Relaxed structures: amorphous Al52B48 oxynitride with 24% N

A learned potential made each cell by melting and quenching, and DFT then relaxed it at 0 K.

A cell of the glass, with its volume free (Al23B21N14O45), relaxed in r2SCAN+rVV10:
103
Lattice="10.4486 0 0 0 10.4486 0 0 0 10.4486" pbc="T T T"
N 4.987 6.134 0.029
N 4.945 8.722 0.042
Al 3.603 10.028 0.041
O 0.524 6.128 0.144
O 4.474 1.088 0.34
Al 6.735 9.144 0.296
Al 8.556 1.133 0.37
Al 3.686 2.732 0.465
O 0.43 3.157 0.893
B 4.355 5.267 0.955
Al 1.85 6.707 1.04
O 2.3 9.802 1.131
Al 9.264 3.903 1.302
O 9.294 10.348 1.386
N 7.966 2.512 1.548
N 4.789 4.014 1.48
O 3.157 5.663 1.602
Al 6.631 3.888 1.71
O 7.885 5.207 1.697
O 2.567 2.511 1.802
B 1.24 2.554 1.843
O 7.201 9.357 2.052
B 1.945 9.131 2.222
B 8.619 9.594 2.241
O 1.585 7.841 2.297
B 8.695 5.424 2.843
N 9.83 4.638 2.905
O 0.578 2.076 2.956
Al 3.757 4.697 3.169
O 9.242 8.871 3.256
Al 7.878 2.294 3.455
O 2.027 9.858 3.458
N 6.619 3.677 3.71
O 4.989 6.112 3.713
N 4.521 9.514 3.689
Al 6.391 9.845 3.671
O 8.066 6.223 3.781
O 2.101 4.985 3.891
B 3.353 10.243 3.944
N 7.527 0.655 4.191
Al 1.242 0.98 4.218
Al 0.107 3.582 4.207
Al 4.874 7.805 4.274
Al 6.541 5.392 4.384
N 4.228 3.487 4.463
O 6.586 8.274 4.537
B 9.688 9.247 4.499
B 5.559 3.137 4.602
O 3.044 0.923 4.685
O 10.255 0.054 4.788
O 9.128 2.643 4.764
B 1.602 5.565 4.983
Al 8.038 7.405 5.084
O 1.271 2.53 5.245
Al 8.79 1.043 5.454
Al 3.046 2.641 5.528
O 0.446 4.968 5.543
O 9.389 8.412 5.53
O 2.189 6.645 5.624
O 6.049 2.411 5.744
O 4.361 7.513 6.011
N 7.006 6.17 6.071
B 3.181 6.95 6.474
B 5.385 1.834 6.762
O 4.012 1.927 6.924
O 2.618 3.903 6.944
Al 0.858 4.042 7.01
Al 5.884 7.468 7.054
N 8.871 0.644 7.266
B 7.087 5.537 7.389
O 6.448 9.024 7.359
B 9.693 9.922 7.706
O 6.051 1.216 7.785
O 0.188 2.614 7.768
O 3.16 6.771 7.843
O 7.977 4.566 7.854
N 0.519 0.025 7.954
B 10.114 1.31 8.148
Al 7.324 10.332 8.055
Al 3.397 3.018 8.243
N 6.143 6.145 8.28
O 1.534 8.384 8.41
O 8.929 8.974 8.355
B 1.649 9.802 8.488
O 0.626 4.928 8.565
O 9.518 6.744 8.82
B 2.502 7.528 8.758
O 2.803 10.325 8.951
B 8.01 4.394 9.224
B 8.803 7.857 9.202
O 4.796 3.009 9.309
B 0.056 5.943 9.33
Al 5.697 1.471 9.545
Al 0.437 3.147 9.542
O 9.809 1.553 9.583
O 2.303 2.93 9.604
B 5.994 5.645 9.577
N 7.126 0.339 9.896
O 9.13 4.043 9.908
O 6.851 4.594 9.983
O 2.913 7.399 10.104
O 7.895 7.93 10.178
B 4.419 7.465 10.352

A cell of the glass, with its volume free (Al23B21N14O45), relaxed in r2SCAN+rVV10:
103
Lattice="10.2212 0 0 0 10.2212 0 0 0 10.2212" pbc="T T T"
N 0.308 0.2 0.24
N 7.068 2.218 0.224
O 3.927 4.277 0.162
O 4.497 6.552 0.205
B 1.339 9.238 0.17
O 8.186 9.588 0.194
N 7.705 6.632 0.305
B 0.908 6.759 0.326
O 4.062 1.124 0.631
O 2.65 9.347 0.682
Al 8.553 3.127 0.837
O 0.627 8.029 0.844
B 9.277 9.888 0.863
B 3.713 10.104 1.036
O 1.385 5.803 1.108
Al 0.595 1.795 1.332
Al 2.552 4.601 1.317
O 8.465 4.704 1.443
B 6.363 2.257 1.487
B 8.307 6.058 1.493
O 1.983 2.959 1.626
O 5.79 3.343 2.028
O 4.452 9.494 2.052
O 9.253 9.697 2.284
O 6.509 1.145 2.383
N 9.217 2.16 2.351
N 8.841 6.827 2.592
Al 10.16 8.101 2.698
O 3.372 4.764 2.81
O 1.688 0.915 2.852
Al 3.409 8.403 3.145
Al 8.065 0.568 3.154
Al 2.668 2.379 3.211
N 1.612 8.63 3.324
Al 5.173 0.289 3.387
O 4.254 6.915 3.354
B 4.25 5.581 3.48
B 8.963 2.806 3.607
O 4.316 1.935 3.662
B 1.407 10.008 3.651
Al 5.735 3.171 3.831
O 7.641 3.264 3.935
B 8.472 7.064 3.948
O 6.643 9.707 4.086
O 3.903 9.647 4.375
N 4.982 4.793 4.519
O 9.426 8.046 4.466
O 2.038 3.358 4.622
O 7.428 6.639 4.683
N 9.833 2.754 4.837
O 0.836 0.034 4.884
B 0.66 3.717 4.88
N 8.234 0.858 5.071
O 0.373 5.019 5.154
B 7.325 9.969 5.299
Al 3.362 4.415 5.445
Al 6.306 5.695 5.542
O 5.993 2.433 5.674
Al 7.823 2.706 5.665
Al 0.428 8.532 5.708
Al 9.917 0.979 5.859
O 2.494 5.841 5.908
B 1.112 5.877 5.953
Al 3.583 9.449 6.042
O 7.393 4.484 6.306
O 4.732 8.24 6.54
O 2.102 8.717 6.489
N 7.18 9.221 6.493
N 0.441 6.859 6.752
O 3.505 3.3 6.855
O 4.416 0.445 7.013
Al 4.91 2.126 7.003
O 5.267 5.988 6.951
N 9.651 9.556 6.965
B 4.551 7.074 7.184
B 8.373 8.978 7.192
O 0.459 1.493 7.504
O 8.587 3.013 7.489
B 8.025 4.3 7.492
O 1.271 3.963 7.628
Al 5.791 9.552 7.658
B 2.417 3.258 7.803
Al 1.829 7.581 7.89
Al 9.468 6.598 8.156
O 3.602 7.139 8.312
O 8.345 8.003 8.264
Al 10.203 2.964 8.352
Al 0.285 0.011 8.456
O 6.742 0.674 8.458
N 8.299 5.214 8.537
O 5.327 2.473 8.713
O 2.588 2.467 8.883
O 1.462 9.003 8.942
B 6.496 1.726 9.24
O 0.747 6.582 9.191
N 5.587 8.433 9.156
B 4.615 7.487 9.402
O 6.11 4.95 9.622
B 7.367 5.58 9.588
Al 7.314 8.235 9.799
Al 3.99 2.533 9.881
O 10.028 2.833 10.091
B 4.921 5.266 10.167

A cell of the glass, with its volume free (Al22B20N14O42), relaxed in r2SCAN+rVV10:
98
Lattice="10.1465 0 0 0 10.1465 0 0 0 10.1465" pbc="T T T"
N 6.451 9.034 0.01
O 0.219 8.073 0.082
B 6.243 5.619 0.247
B 2.036 5.727 0.225
N 9.547 5.251 0.442
O 6.594 4.339 0.543
O 2.576 1.968 0.594
Al 4.486 9.345 0.767
Al 9.473 9.374 0.877
Al 0.794 1.925 1.1
O 7.056 6.488 1.073
O 2.67 8.918 1.165
Al 7.999 4.951 1.473
O 0.574 0.25 1.641
N 4.589 0.868 1.624
B 0.109 5.84 1.618
N 1.506 6.106 1.563
B 3.47 1.767 1.724
Al 6.752 8.214 1.741
O 4.952 8.099 1.9
O 8.508 8.516 2.053
O 3.807 5.64 2.198
B 2.496 5.422 2.402
B 5.735 0.944 2.492
Al 1.826 9.427 2.549
O 7.991 3.447 2.582
O 0.586 2.668 2.717
O 9.37 6.033 2.687
O 6.569 10.043 2.848
O 3.008 2.292 2.914
B 6.621 3.347 2.98
O 5.998 2.173 3.092
Al 4.696 6.829 3.069
O 2.05 4.524 3.313
B 1.946 3.119 3.43
O 6.469 7.149 3.441
Al 9.236 7.682 3.405
O 6.075 4.488 3.522
O 0.672 8.434 3.515
Al 9.193 2.62 3.667
O 2.703 9.791 4.097
O 8.472 1.179 4.416
O 3.901 7.009 4.649
B 7.001 7.395 4.645
Al 7.21 9.975 4.657
O 1.704 2.995 4.919
B 6.019 4.302 4.937
N 8.191 8.181 4.88
Al 1.212 9.204 5.006
N 9.571 3.682 5.099
O 5.516 9.408 5.152
Al 3.966 0.062 5.35
B 0.782 4.051 5.326
O 4.849 4.119 5.542
O 7.231 4.191 5.548
B 8.558 4.553 5.651
Al 2.692 6.259 5.793
O 6.422 6.896 5.82
N 0.653 0.453 5.893
O 1.701 7.861 6.047
O 3.539 1.592 6.129
N 1.261 5.157 6.068
Al 4.871 7.743 6.128
Al 9.153 1.108 6.153
Al 1.795 1.775 6.276
N 8.955 5.714 6.36
O 7.648 0.193 6.539
O 6.031 1.881 6.693
Al 8.001 7.211 6.697
Al 4.64 2.923 6.816
N 3.605 9.075 6.849
B 0.168 5.766 6.85
O 3.908 6.451 7.066
B 2.232 8.636 7.128
B 6.787 1 7.341
O 9.225 2.116 7.594
O 5.644 8.465 7.869
O 1.427 2.285 7.998
O 0.363 6.351 8.059
B 4.384 9.04 8.075
O 1.542 8.857 8.221
N 3.974 3.728 8.29
B 0.036 2.341 8.489
N 7.871 7.594 8.486
Al 4.082 5.529 8.552
O 6.683 0.813 8.682
B 6.666 8.225 8.912
Al 2.611 3.053 9.188
Al 9.393 6.872 9.287
O 3.827 9.212 9.275
O 5.427 6.138 9.471
O 2.796 6.577 9.61
B 7.249 0.058 9.678
Al 2.057 8.276 9.776
N 10.033 2.749 9.883
N 1.668 4.441 9.924
O 8.493 0.305 10.129
B 0.294 4.146 10.075

A cell of the glass, with its volume free (Al21B20N13O42), relaxed in r2SCAN+rVV10:
96
Lattice="9.9752 0 0 0 9.9752 0 0 0 9.9752" pbc="T T T"
B 8.377 5.369 0.25
N 6.101 8.675 0.325
Al 2.129 9.254 0.27
O 7.164 5.914 0.436
O 8.642 8.092 0.537
O 7.654 0.7 0.583
B 4.661 8.747 0.606
B 4.246 4.228 0.688
Al 0.487 3.754 0.871
O 1.284 7.798 0.921
O 9.66 1.981 1.009
O 8.919 4.503 1.12
B 6.979 9.629 1.105
B 8.303 1.751 1.234
O 1.573 5.366 1.276
Al 7.01 7.319 1.444
O 2.379 0.542 1.473
B 1.032 6.568 1.595
Al 9.762 8.47 1.823
N 3.962 3.88 1.902
N 4.012 8.511 1.897
Al 1.024 1.448 2.149
O 7.56 2.493 2.052
O 1.361 3.165 2.333
O 5.435 6.635 2.31
B 4.157 7.2 2.428
N 7.156 9.144 2.467
N 0.149 6.844 2.701
O 0.093 9.962 2.732
Al 2.427 4.588 2.787
Al 3.205 9.795 2.957
O 3.174 6.469 3.09
O 7.765 6.618 3.18
O 4.648 1.292 3.327
Al 4.754 3.119 3.327
Al 7.806 3.505 3.426
O 6.145 4.205 3.618
Al 6.246 5.955 3.717
B 9.089 6.272 3.675
O 2.005 1.019 3.848
O 1.859 8.727 3.802
B 7.366 9.145 3.759
O 8.989 4.752 4.018
B 0.943 9.828 4.044
Al 1.513 6.998 4.201
O 1.506 5.139 4.301
O 3.359 3.578 4.403
B 4.868 0.732 4.577
O 7.603 2.246 4.613
O 4.316 9.437 4.666
O 9.603 7.052 4.974
O 7.512 8.985 5.019
Al 2.287 2.296 5.101
O 5.342 6.732 5.054
O 0.455 2.44 5.16
N 0.158 9.943 5.25
Al 0.202 4.279 5.368
N 5.404 1.533 5.645
B 6.85 1.968 5.663
Al 4.179 7.961 5.68
Al 2.913 5.034 5.811
N 2.62 6.951 5.824
O 6.986 5.427 5.925
Al 9.079 8.565 5.883
B 0.184 1.21 5.951
B 5.617 5.672 6.011
N 4.61 4.968 6.623
N 3.085 1.906 6.745
N 1.57 4.216 6.712
B 4.461 1.879 6.754
O 9.067 4.696 6.804
O 7.394 2.065 6.923
B 7.708 4.851 6.989
B 1.966 7.408 7.03
N 0.335 1.338 7.366
O 4.809 8.305 7.365
O 2.467 8.645 7.494
O 9.52 8.974 7.645
Al 1.609 2.653 7.74
B 6.475 1.514 7.778
O 0.998 6.794 7.771
O 7.555 7.556 7.799
O 5.252 2.314 7.937
Al 0.489 5.057 8.023
B 0.265 0.135 8.13
Al 5.348 4.15 8.053
O 7.052 4.454 8.089
B 3.685 8.684 8.142
O 6.5 0.296 8.188
Al 6.331 8.593 8.398
Al 9.022 7.596 8.782
O 1.044 3.664 9.157
O 9.264 5.843 9.199
O 0.826 9.945 9.353
O 4.441 4.572 9.463
N 3.749 8.969 9.494

A cell of the glass, with its volume free (Al23B21N14O45), relaxed in r2SCAN+rVV10:
103
Lattice="10.3422 0 0 0 10.3422 0 0 0 10.3422" pbc="T T T"
B 1.815 0.862 0.069
O 9.188 8.193 0.078
Al 2.678 5.864 0.225
N 1.897 7.612 0.182
B 3.464 2.614 0.313
O 4.348 5.473 0.379
Al 7.093 0.993 0.643
B 0.424 4.382 0.572
O 6.934 9.352 0.623
O 10.073 3.133 0.743
O 2.593 0.046 0.855
Al 4.422 0.083 0.899
Al 9.767 9.705 0.91
N 1.608 4.752 1.247
O 6.822 7.207 1.33
O 7.49 2.674 1.49
O 8.648 0.507 1.555
O 4.193 8.789 1.565
O 3.346 2.476 1.669
B 6.638 8.562 1.666
Al 2.301 8.678 1.701
O 5.594 0.907 1.967
Al 9.329 2.062 2.116
O 0.625 9.39 2.167
B 7.583 3.551 2.517
B 1.659 4.445 2.663
O 6.966 4.697 2.718
O 0.403 1.393 2.856
B 3.696 3.059 2.87
Al 6.86 6.367 2.921
O 6.227 8.904 2.956
B 0.937 0.188 3.093
B 5.698 1.523 3.187
O 2.665 7.816 3.238
Al 4.45 8.111 3.214
O 0.509 4.495 3.338
O 8.626 3.128 3.406
N 2.875 4.107 3.401
N 4.793 2.54 3.653
O 5.242 6.575 3.736
N 7.883 7.47 3.942
O 6.773 1.186 3.967
O 1.853 10.251 4.007
B 7.011 8.546 4.175
Al 9.744 3.941 4.514
B 5.183 3.276 4.847
B 3.077 4.518 4.764
Al 2.347 8.781 4.819
O 4.238 8.948 4.778
B 7.023 1.832 5.162
O 9.409 5.529 5.172
O 6.401 3.032 5.419
N 4.376 4.321 5.409
Al 5.219 6 5.425
O 0.994 7.712 5.449
N 6.63 9.143 5.42
O 2.221 5.166 5.625
Al 8.277 6.825 5.585
Al 0.687 6.028 5.8
B 5.225 9.324 5.751
O 10.304 3.029 5.851
O 7.807 1.305 6.104
O 6.782 6.113 6.298
Al 8.196 9.725 6.494
O 2.254 9.372 6.581
O 8.948 7.994 6.695
O 9.87 10.282 6.658
Al 0.367 8.796 6.798
O 4.353 6.527 6.865
N 4.684 9.676 7.033
B 10.118 2.971 7.16
Al 3.589 4.834 7.304
B 3.341 9.387 7.389
N 0.152 5.649 7.497
O 2.961 3.218 7.684
O 8.775 3.35 7.744
Al 7.62 1.715 7.888
Al 5.973 6.44 7.931
O 7.394 10.188 8.007
O 6.058 2.409 8.148
N 0.63 2.568 8.235
Al 8.967 5.044 8.388
B 2.056 2.603 8.457
O 5.113 4.978 8.533
O 0.857 8.205 8.503
Al 5.789 9.727 8.483
B 0.934 5.342 8.585
O 2.311 5.448 8.787
O 3.131 9.014 8.772
O 7.674 6.123 8.945
O 6.06 7.977 8.879
B 5.317 2.094 9.217
B 2.059 8.324 9.221
O 8.263 1.555 9.593
Al 9.936 2.028 9.622
N 5.375 0.71 9.781
N 2.423 2.011 9.821
B 4.776 4.538 9.809
N 10.306 5.263 9.815
Al 0.158 7.171 9.849
N 4.647 3.131 10.018
Al 7.441 7.649 9.966
O 0.463 0.506 10.217

A cell of the glass, with its volume free (Al23B21N14O45), relaxed in r2SCAN+rVV10:
103
Lattice="10.4004 0 0 0 10.4004 0 0 0 10.4004" pbc="T T T"
O 2.38 2.874 0.227
Al 2.325 6.547 0.331
B 6.165 8.057 0.314
N 9.369 10.142 0.292
Al 2.618 9.761 0.405
O 5.886 9.415 0.61
O 1.308 0.494 0.845
B 10.305 0.577 0.911
O 5.138 3.72 1.002
O 3.618 5.586 0.971
B 10.32 5.137 1.076
Al 3.409 3.878 1.249
O 5.675 7.188 1.21
Al 6.237 2.395 1.305
O 7.304 4.95 1.344
N 0.889 6.185 1.337
N 8.494 7.993 1.448
B 8.712 9.381 1.413
Al 5.577 5.443 1.459
Al 1.371 2.218 1.566
O 10.052 1.718 1.697
N 4.976 1.223 1.898
B 8.208 4.17 1.921
N 3.409 9.289 1.962
N 9.585 4.548 2.196
Al 5.095 9.849 2.204
O 7.704 2.819 2.281
B 0.763 6.948 2.517
B 7.939 7.502 2.541
O 8.302 10.171 2.46
N 2.532 3.049 2.784
B 2.744 8.472 2.848
Al 8.517 1.376 3.022
N 1.354 8.168 2.959
O 5.165 5.534 3.203
Al 4.026 1.896 3.373
B 10.023 4.971 3.57
O 0 6.412 3.574
N 7.343 7.075 3.665
O 5.841 9.248 3.686
O 3.652 7.745 3.793
Al 5.5 7.239 3.866
B 2.049 3.83 3.991
O 7.073 0.951 4.243
O 0.727 4.167 4.234
O 9.768 1.392 4.251
O 5.226 2.967 4.253
B 6.741 9.962 4.511
O 3.365 0.81 4.608
Al 4.636 4.658 4.63
O 9.02 4.867 4.641
Al 0.634 7.961 4.69
B 10.373 0.438 4.831
O 2.966 4.218 4.895
B 3.287 7.103 5.009
Al 8.252 6.448 5.063
N 0.581 9.805 5.371
Al 6.223 2.077 5.468
N 4.5 6.405 5.523
O 2.063 7.212 5.526
O 9.569 7.475 5.696
O 7.11 9.363 5.671
B 3.897 0.419 5.802
O 5.234 0.726 6.018
Al 9.899 4.146 6.043
O 7.124 5.75 6.24
O 0.24 2.579 6.365
O 5.817 3.696 6.57
B 7.153 4.47 6.634
O 7.296 1.505 6.889
N 8.269 3.681 6.916
B 4.413 6.367 6.996
Al 1.426 9.976 6.974
N 3.252 10.215 6.95
Al 6.615 10.251 7.098
O 0.035 5.446 7.256
Al 10.06 7.223 7.347
B 0.82 2.283 7.51
B 8.209 2.37 7.498
B 4.732 3.877 7.545
O 4.016 7.466 7.671
O 1.031 8.364 7.707
O 4.465 5.191 7.75
O 1.208 1.05 7.995
O 4.126 2.838 8.129
B 3.963 10.36 8.186
O 1.418 3.269 8.307
O 5.339 10.188 8.347
Al 2.453 7.546 8.362
O 8.932 1.912 8.549
O 8.808 7.512 8.45
O 7.755 9.673 8.458
Al 0.699 4.808 8.779
B 7.806 8.276 8.843
Al 2.709 2.139 9.008
O 1.952 5.994 9.056
N 3.476 0.453 9.513
Al 8.28 0.636 9.544
O 6.74 7.736 9.523
O 2.533 8.189 10.026
Al 5.302 0.441 10.099
O 6.768 1.463 10.22
O 10.195 4.592 10.224
